Relaxed structures: R3m MoS2(0001) on F-43m LiAlSi(110)

11 cells of MoS2(0001) on 4 of LiAlSi(110), with [41-50] along [1-10]; the film is strained by +4.6% and −1.9% in the plane and −0.2% along its normal. The learned potential PET-MAD placed the film on the substrate, for up to three pairs of terminations. DFT then relaxed up to 6 Å on each side of the interface, with the rest of the substrate held and the rest of the film rigid, and the same atoms of each slab alone.

The interface (44 Al, 44 Li, 44 Mo, 88 S and 44 Si atoms), relaxed in r2SCAN+rVV10:
264
Lattice="8.3562 0 0 0 11.8175 0 0 0 60.48" pbc="T T F"
Li 0.003 0.161 7.258
Li 4.181 0.161 7.258
Li 0.003 6.07 7.258
Li 4.181 6.07 7.258
Si 2.091 4.47 7.509
Si 6.269 4.47 7.509
Si 2.091 10.379 7.509
Si 6.269 10.379 7.509
Al 0.001 3.345 8.045
Al 4.179 3.345 8.045
Al 0.001 9.253 8.045
Al 4.179 9.253 8.045
Si 0.004 1.431 9.645
Si 4.182 1.431 9.645
Al 2.093 5.857 9.613
Al 6.271 5.857 9.613
Si 0.004 7.339 9.645
Si 4.182 7.339 9.645
Al 2.093 11.766 9.613
Al 6.271 11.766 9.613
Li 2.09 2.922 9.711
Li 6.268 2.922 9.711
Li 2.09 8.831 9.711
Li 6.268 8.831 9.711
Li 0.001 0.005 11.747
Li 4.179 0.005 11.747
Al 0.002 2.965 11.737
Al 4.18 2.965 11.737
Li 0.001 5.914 11.747
Li 4.179 5.914 11.747
Al 0.002 8.874 11.737
Al 4.18 8.874 11.737
Si 2.091 4.444 11.762
Si 6.269 4.444 11.762
Si 2.091 10.353 11.762
Si 6.269 10.353 11.762
Al 2.089 0 13.823
Al 6.267 0 13.823
Si 0 1.477 13.823
Si 4.178 1.477 13.823
Li 2.089 2.954 13.823
Li 6.267 2.954 13.823
Al 2.089 5.909 13.823
Al 6.267 5.909 13.823
Si 0 7.386 13.823
Si 4.178 7.386 13.823
Li 2.089 8.863 13.823
Li 6.267 8.863 13.823
Li 0 0 15.912
Li 4.178 0 15.912
Al 0 2.954 15.912
Al 4.178 2.954 15.912
Si 2.089 4.432 15.912
Si 6.267 4.432 15.912
Li 0 5.909 15.912
Li 4.178 5.909 15.912
Al 0 8.863 15.912
Al 4.178 8.863 15.912
Si 2.089 10.34 15.912
Si 6.267 10.34 15.912
Al 2.089 0 18.001
Al 6.267 0 18.001
Si 0 1.477 18.001
Si 4.178 1.477 18.001
Li 2.089 2.954 18.001
Li 6.267 2.954 18.001
Al 2.089 5.909 18.001
Al 6.267 5.909 18.001
Si 0 7.386 18.001
Si 4.178 7.386 18.001
Li 2.089 8.863 18.001
Li 6.267 8.863 18.001
Li 0 0 20.09
Li 4.178 0 20.09
Al 0 2.954 20.09
Al 4.178 2.954 20.09
Si 2.089 4.432 20.09
Si 6.267 4.432 20.09
Li 0 5.909 20.09
Li 4.178 5.909 20.09
Al 0 8.863 20.09
Al 4.178 8.863 20.09
Si 2.089 10.34 20.09
Si 6.267 10.34 20.09
Al 2.089 0 22.179
Al 6.267 0 22.179
Si 0 1.477 22.179
Si 4.178 1.477 22.179
Li 2.089 2.954 22.179
Li 6.267 2.954 22.179
Al 2.089 5.909 22.179
Al 6.267 5.909 22.179
Si 0 7.386 22.179
Si 4.178 7.386 22.179
Li 2.089 8.863 22.179
Li 6.267 8.863 22.179
Li 0 0.024 24.298
Li 4.178 0.022 24.29
Al 0 2.959 24.292
Al 4.177 2.95 24.292
Si 2.086 4.434 24.257
Si 6.263 4.434 24.255
Li 4.173 5.918 24.279
Li 8.353 5.921 24.281
Al 4.173 8.873 24.285
Al 8.353 8.87 24.286
Si 6.268 10.349 24.26
Si 2.086 10.351 24.265
Li 2.102 2.91 26.307
Li 6.274 2.913 26.302
Li 2.062 8.81 26.293
Li 6.257 8.812 26.289
Si 0.004 1.416 26.443
Si 4.187 1.417 26.423
Al 2.077 5.861 26.407
Al 6.258 5.866 26.399
Si 4.164 7.317 26.412
Si 8.342 7.311 26.426
Al 2.1 11.789 26.427
Al 6.264 11.787 26.411
Al 4.152 9.227 27.99
Al 8.329 9.188 28.047
Al 0.011 3.308 28.061
Al 4.198 3.28 28.061
Si 2.113 4.459 28.492
Si 6.277 4.486 28.502
Si 2.063 10.359 28.493
Si 6.238 10.366 28.478
Li 4.154 6.086 29.074
Li 8.293 0.075 29.21
Li 0.057 6.011 29.201
Li 4.179 11.557 29.768
S 2.356 0.094 31.719
S 5.394 1.161 31.702
S 0.084 2.219 31.693
S 3.125 3.289 31.706
S 6.147 4.358 31.723
S 0.816 5.451 31.699
S 3.877 6.511 31.674
S 6.922 7.588 31.68
S 1.596 8.673 31.697
S 4.635 9.743 31.697
S 7.701 10.829 31.696
Mo 7.191 0.791 33.24
Mo 7.934 4.015 33.244
Mo 2.623 5.085 33.222
Mo 5.671 6.157 33.232
Mo 0.349 7.247 33.243
Mo 3.385 8.313 33.23
Mo 6.436 9.393 33.221
Mo 1.123 10.463 33.248
Mo 4.149 11.539 33.25
Mo 1.874 1.879 33.257
Mo 4.907 2.95 33.265
S 2.362 0.077 34.791
S 5.4 1.144 34.785
S 0.072 2.223 34.78
S 3.111 3.311 34.789
S 6.156 4.38 34.796
S 0.836 5.446 34.771
S 3.872 6.514 34.757
S 6.91 7.6 34.766
S 1.605 8.666 34.78
S 4.643 9.734 34.767
S 7.677 10.812 34.773
S 0.486 0.41 37.837
S 3.525 1.485 37.837
S 6.564 2.559 37.837
S 1.246 3.633 37.837
S 4.285 4.708 37.837
S 7.323 5.782 37.837
S 2.006 6.856 37.837
S 5.044 7.931 37.837
S 8.083 9.005 37.837
S 2.765 10.079 37.837
S 5.804 11.154 37.837
Mo 2.28 0.056 39.381
Mo 5.318 1.131 39.381
Mo 0.001 2.205 39.381
Mo 3.039 3.279 39.381
Mo 6.078 4.354 39.381
Mo 0.76 5.428 39.381
Mo 3.799 6.502 39.381
Mo 6.837 7.577 39.381
Mo 1.52 8.651 39.381
Mo 4.559 9.725 39.381
Mo 7.597 10.8 39.381
S 0.49 0.412 40.925
S 3.529 1.486 40.925
S 6.567 2.561 40.925
S 1.25 3.635 40.925
S 4.289 4.709 40.925
S 7.327 5.784 40.925
S 2.01 6.858 40.925
S 5.048 7.932 40.925
S 8.087 9.007 40.925
S 2.769 10.081 40.925
S 5.808 11.155 40.925
S 7.07 0.769 44.028
S 1.753 1.843 44.028
S 4.791 2.917 44.028
S 7.83 3.991 44.028
S 2.512 5.066 44.028
S 5.551 6.14 44.028
S 0.233 7.214 44.028
S 3.272 8.289 44.028
S 6.311 9.363 44.028
S 0.993 10.437 44.028
S 4.032 11.512 44.028
Mo 0.507 0.414 45.571
Mo 3.546 1.489 45.571
Mo 6.584 2.563 45.571
Mo 1.267 3.637 45.571
Mo 4.305 4.712 45.571
Mo 7.344 5.786 45.571
Mo 2.026 6.86 45.571
Mo 5.065 7.935 45.571
Mo 8.104 9.009 45.571
Mo 2.786 10.083 45.571
Mo 5.825 11.158 45.571
S 7.074 0.77 47.115
S 1.756 1.845 47.115
S 4.795 2.919 47.115
S 7.833 3.993 47.115
S 2.516 5.067 47.115
S 5.555 6.142 47.115
S 0.237 7.216 47.115
S 3.276 8.29 47.115
S 6.314 9.365 47.115
S 0.997 10.439 47.115
S 4.035 11.513 47.115
S 2.179 0.042 50.145
S 5.217 1.116 50.145
S 8.256 2.19 50.145
S 2.938 3.264 50.145
S 5.977 4.339 50.145
S 0.659 5.413 50.145
S 3.698 6.488 50.145
S 6.737 7.562 50.145
S 1.419 8.636 50.145
S 4.458 9.71 50.145
S 7.496 10.785 50.145
Mo 7.01 0.764 51.687
Mo 1.692 1.838 51.687
Mo 4.731 2.912 51.687
Mo 7.77 3.987 51.687
Mo 2.452 5.061 51.687
Mo 5.491 6.135 51.687
Mo 0.173 7.21 51.687
Mo 3.212 8.284 51.687
Mo 6.25 9.358 51.687
Mo 0.933 10.432 51.687
Mo 3.971 11.507 51.687
S 2.181 0.044 53.231
S 5.22 1.118 53.231
S 8.259 2.192 53.231
S 2.941 3.267 53.231
S 5.98 4.341 53.231
S 0.662 5.415 53.231
S 3.701 6.49 53.231
S 6.739 7.564 53.231
S 1.422 8.638 53.231
S 4.46 9.713 53.231
S 7.499 10.787 53.231

The strained slab of R3m MoS2(0001) alone (44 Mo and 88 S atoms), relaxed in r2SCAN+rVV10:
132
Lattice="8.3562 0 0 0 11.8175 0 0 0 34.56" pbc="T T F"
S 2.362 0.07 6.517
S 5.401 1.145 6.517
S 0.083 2.219 6.517
S 3.122 3.294 6.517
S 6.16 4.368 6.517
S 0.843 5.442 6.517
S 3.881 6.517 6.517
S 6.92 7.591 6.517
S 1.603 8.665 6.517
S 4.641 9.739 6.517
S 7.68 10.813 6.517
Mo 7.192 0.791 8.056
Mo 1.874 1.865 8.056
Mo 4.913 2.939 8.056
Mo 7.951 4.014 8.056
Mo 2.634 5.088 8.056
Mo 5.672 6.162 8.056
Mo 0.355 7.237 8.056
Mo 3.393 8.311 8.056
Mo 6.432 9.385 8.056
Mo 1.114 10.46 8.056
Mo 4.153 11.534 8.056
S 2.362 0.07 9.595
S 5.401 1.145 9.595
S 0.083 2.219 9.595
S 3.122 3.293 9.595
S 6.161 4.368 9.595
S 0.843 5.442 9.595
S 3.882 6.516 9.595
S 6.92 7.59 9.595
S 1.603 8.665 9.595
S 4.641 9.739 9.595
S 7.68 10.813 9.595
S 0.498 0.418 12.643
S 3.537 1.493 12.643
S 6.576 2.567 12.643
S 1.258 3.641 12.643
S 4.297 4.716 12.643
S 7.335 5.79 12.643
S 2.018 6.864 12.643
S 5.056 7.939 12.643
S 8.095 9.013 12.643
S 2.777 10.087 12.643
S 5.816 11.162 12.643
Mo 2.291 0.064 14.187
Mo 5.33 1.139 14.187
Mo 0.012 2.213 14.187
Mo 3.051 3.287 14.187
Mo 6.09 4.362 14.187
Mo 0.772 5.436 14.187
Mo 3.811 6.51 14.187
Mo 6.849 7.584 14.187
Mo 1.532 8.659 14.187
Mo 4.57 9.733 14.187
Mo 7.609 10.807 14.187
S 0.502 0.42 15.731
S 3.541 1.494 15.731
S 6.579 2.569 15.731
S 1.262 3.643 15.731
S 4.3 4.717 15.731
S 7.339 5.792 15.731
S 2.021 6.866 15.731
S 5.06 7.94 15.731
S 8.099 9.014 15.731
S 2.781 10.089 15.731
S 5.82 11.163 15.731
S 7.082 0.776 18.833
S 1.764 1.851 18.833
S 4.803 2.925 18.833
S 7.842 3.999 18.833
S 2.524 5.074 18.833
S 5.563 6.148 18.833
S 0.245 7.222 18.833
S 3.284 8.297 18.833
S 6.322 9.371 18.833
S 1.005 10.445 18.833
S 4.043 11.52 18.833
Mo 0.519 0.422 20.377
Mo 3.558 1.497 20.377
Mo 6.596 2.571 20.377
Mo 1.279 3.645 20.377
Mo 4.317 4.72 20.377
Mo 7.356 5.794 20.377
Mo 2.038 6.868 20.377
Mo 5.077 7.943 20.377
Mo 8.115 9.017 20.377
Mo 2.798 10.091 20.377
Mo 5.837 11.165 20.377
S 7.086 0.778 21.921
S 1.768 1.852 21.921
S 4.807 2.927 21.921
S 7.845 4.001 21.921
S 2.528 5.075 21.921
S 5.566 6.15 21.921
S 0.249 7.224 21.921
S 3.288 8.298 21.921
S 6.326 9.373 21.921
S 1.008 10.447 21.921
S 4.047 11.521 21.921
S 2.191 0.05 24.951
S 5.229 1.124 24.951
S 8.268 2.198 24.951
S 2.95 3.272 24.951
S 5.989 4.347 24.951
S 0.671 5.421 24.951
S 3.71 6.495 24.951
S 6.748 7.57 24.951
S 1.431 8.644 24.951
S 4.47 9.718 24.951
S 7.508 10.793 24.951
Mo 7.022 0.771 26.493
Mo 1.704 1.846 26.493
Mo 4.743 2.92 26.493
Mo 7.782 3.994 26.493
Mo 2.464 5.069 26.493
Mo 5.503 6.143 26.493
Mo 0.185 7.218 26.493
Mo 3.224 8.292 26.493
Mo 6.262 9.366 26.493
Mo 0.945 10.44 26.493
Mo 3.983 11.515 26.493
S 2.193 0.052 28.037
S 5.232 1.126 28.037
S 8.271 2.2 28.037
S 2.953 3.275 28.037
S 5.992 4.349 28.037
S 0.674 5.423 28.037
S 3.713 6.498 28.037
S 6.751 7.572 28.037
S 1.434 8.646 28.037
S 4.472 9.721 28.037
S 7.511 10.795 28.037
